Relaxed crystal structures

TiVTc2 (Fm-3m), relaxed in r2SCAN+rVV10:
{"group": "Fm-3m", "cell": {"a": 6.077}, "sites": [["Ti", "4a", 0, 0, 0], ["V", "4b", 0.5, 0.5, 0.5], ["Tc", "8c", 0.25, 0.25, 0.25]]}

Ru2TiSn (Fm-3m), relaxed in r2SCAN+rVV10:
{"group": "Fm-3m", "cell": {"a": 6.235}, "sites": [["Ti", "4a", 0, 0, 0], ["Sn", "4b", 0.5, 0.5, 0.5], ["Ru", "8c", 0.25, 0.25, 0.25]]}

Pd2TiSn (Fm-3m), relaxed in r2SCAN+rVV10:
{"group": "Fm-3m", "cell": {"a": 6.395}, "sites": [["Ti", "4a", 0, 0, 0], ["Sn", "4b", 0.5, 0.5, 0.5], ["Pd", "8c", 0.25, 0.25, 0.25]]}

Pt2TiSn (Fm-3m), relaxed in r2SCAN+rVV10:
{"group": "Fm-3m", "cell": {"a": 6.438}, "sites": [["Ti", "4a", 0, 0, 0], ["Sn", "4b", 0.5, 0.5, 0.5], ["Pt", "8c", 0.25, 0.25, 0.25]]}

YTiPt2 (Fm-3m), relaxed in PBE:
{"group": "Fm-3m", "cell": {"a": 6.695}, "sites": [["Ti", "4a", 0, 0, 0], ["Y", "4b", 0.5, 0.5, 0.5], ["Pt", "8c", 0.25, 0.25, 0.25]]}

ScTiPt2 (Fm-3m), relaxed in r2SCAN+rVV10:
{"group": "Fm-3m", "cell": {"a": 6.423}, "sites": [["Ti", "4a", 0, 0, 0], ["Sc", "4b", 0.5, 0.5, 0.5], ["Pt", "8c", 0.25, 0.25, 0.25]]}

TiPt (Pm-3m), relaxed in r2SCAN+rVV10:
{"group": "Pm-3m", "cell": {"a": 3.151}, "sites": [["Ti", "1a", 0, 0, 0], ["Pt", "1b", 0.5, 0.5, 0.5]]}

Ti2RuPd (Fm-3m), relaxed in r2SCAN+rVV10:
{"group": "Fm-3m", "cell": {"a": 6.198}, "sites": [["Ru", "4a", 0, 0, 0], ["Pd", "4b", 0.5, 0.5, 0.5], ["Ti", "8c", 0.25, 0.25, 0.25]]}

Ru2TiSb (I4/mmm), relaxed in r2SCAN+rVV10:
{"group": "I4/mmm", "cell": {"a": 4.502, "c": 6.05}, "sites": [["Ru", "4d", 0, 0.5, 0.25], ["Ti", "2a", 0, 0, 0], ["Sb", "2b", 0, 0, 0.5]]}

Hf2TiRe (Fm-3m), relaxed in r2SCAN+rVV10:
{"group": "Fm-3m", "cell": {"a": 6.636}, "sites": [["Ti", "4a", 0, 0, 0], ["Re", "4b", 0.5, 0.5, 0.5], ["Hf", "8c", 0.25, 0.25, 0.25]]}

Pt2TiAl (Fm-3m), relaxed in PBE:
{"group": "Fm-3m", "cell": {"a": 6.283}, "sites": [["Ti", "4a", 0, 0, 0], ["Al", "4b", 0.5, 0.5, 0.5], ["Pt", "8c", 0.25, 0.25, 0.25]]}

LuTiRu2 (Fm-3m), relaxed in PBE:
{"group": "Fm-3m", "cell": {"a": 6.412}, "sites": [["Ti", "4a", 0, 0, 0], ["Lu", "4b", 0.5, 0.5, 0.5], ["Ru", "8c", 0.25, 0.25, 0.25]]}

ScTiRu2 (Fm-3m), relaxed in r2SCAN+rVV10:
{"group": "Fm-3m", "cell": {"a": 6.23}, "sites": [["Ti", "4a", 0, 0, 0], ["Sc", "4b", 0.5, 0.5, 0.5], ["Ru", "8c", 0.25, 0.25, 0.25]]}
